Relaxed surfaces of Zn2ClBrI2 (Cmc21)

Miller indices refer to the conventional cell with roughly a = 7.8 Å, b = 16.0 Å, c = 7.0 Å. A slab's termination, or an adsorbate's site, needn't be the most stable one. Unless it was free, the lattice is the bulk crystal's, which may come from another functional.

A (010) slab (4 Br, 4 Cl, 8 I and 8 Zn atoms), relaxed in r2SCAN:
24
Lattice="6.8892 0 0 0 7.8376 0 0 0 26.276" pbc="T T F"
Br 2.651 0 7.139
Cl 2.709 3.919 7.298
I 6.067 1.964 8.124
I 6.067 5.874 8.124
Zn 3.464 1.987 8.35
Zn 3.464 5.851 8.35
Zn 0.023 1.99 10.579
Zn 0.023 5.847 10.579
I 2.624 1.961 10.806
I 2.624 5.877 10.806
Cl 6.154 3.919 11.641
Br 6.087 0 11.779
Br 2.642 3.919 14.497
Cl 2.709 0 14.635
I 6.068 1.958 15.47
I 6.068 5.88 15.47
Zn 3.467 1.928 15.697
Zn 3.467 5.909 15.697
Zn 0.019 1.932 17.926
Zn 0.019 5.905 17.926
I 2.623 1.955 18.152
I 2.623 5.883 18.152
Cl 6.153 0 18.978
Br 6.096 3.919 19.137
